Relaxed structures: Hf5C4O

In Hf5C4O, every O atom was replaced by N, S or Se. Each began in the structure of Hf5C4O, and the atoms and the lattice relaxed within its symmetry.

Hf5C4N (R-3m), relaxed in PBEsol:
{"group": "R-3m", "cell": {"a": 3.249, "c": 39.692}, "sites": [["C", "6c", 0, 0, 0.1013], ["C", "6c", 0, 0, 0.2997], ["Hf", "3a", 0, 0, 0], ["Hf", "6c", 0, 0, 0.2007], ["Hf", "6c", 0, 0, 0.3996], ["N", "3b", 0, 0, 0.5]]}

Hf5C4N (R-3m), relaxed in HSE06:
{"group": "R-3m", "cell": {"a": 3.271, "c": 39.958}, "sites": [["C", "6c", 0, 0, 0.1016], ["C", "6c", 0, 0, 0.2995], ["Hf", "3a", 0, 0, 0], ["Hf", "6c", 0, 0, 0.201], ["Hf", "6c", 0, 0, 0.3994], ["N", "3b", 0, 0, 0.5]]}

Hf5C4S (R-3m), relaxed in PBEsol:
{"group": "R-3m", "cell": {"a": 3.312, "c": 41.735}, "sites": [["C", "6c", 0, 0, 0.0959], ["C", "6c", 0, 0, 0.3017], ["Hf", "3a", 0, 0, 0], ["Hf", "6c", 0, 0, 0.2106], ["Hf", "6c", 0, 0, 0.3952], ["S", "3b", 0, 0, 0.5]]}

Hf5C4S (R-3m), relaxed in HSE06:
{"group": "R-3m", "cell": {"a": 3.334, "c": 42.09}, "sites": [["C", "6c", 0, 0, 0.0962], ["C", "6c", 0, 0, 0.3016], ["Hf", "3a", 0, 0, 0], ["Hf", "6c", 0, 0, 0.2107], ["Hf", "6c", 0, 0, 0.3952], ["S", "3b", 0, 0, 0.5]]}

Hf5C4Se (R-3m), relaxed in PBEsol:
{"group": "R-3m", "cell": {"a": 3.327, "c": 42.553}, "sites": [["C", "6c", 0, 0, 0.094], ["C", "6c", 0, 0, 0.3023], ["Hf", "3a", 0, 0, 0], ["Hf", "6c", 0, 0, 0.2136], ["Hf", "6c", 0, 0, 0.3937], ["Se", "3b", 0, 0, 0.5]]}

Hf5C4Se (R-3m), relaxed in HSE06:
{"group": "R-3m", "cell": {"a": 3.352, "c": 42.851}, "sites": [["C", "6c", 0, 0, 0.0944], ["C", "6c", 0, 0, 0.3022], ["Hf", "3a", 0, 0, 0], ["Hf", "6c", 0, 0, 0.2137], ["Hf", "6c", 0, 0, 0.3936], ["Se", "3b", 0, 0, 0.5]]}

Hf5C4Se (R-3m), relaxed in HISS:
{"group": "R-3m", "cell": {"a": 3.345, "c": 42.748}, "sites": [["C", "6c", 0, 0, 0.0946], ["C", "6c", 0, 0, 0.3022], ["Hf", "3a", 0, 0, 0], ["Hf", "6c", 0, 0, 0.2136], ["Hf", "6c", 0, 0, 0.3937], ["Se", "3b", 0, 0, 0.5]]}
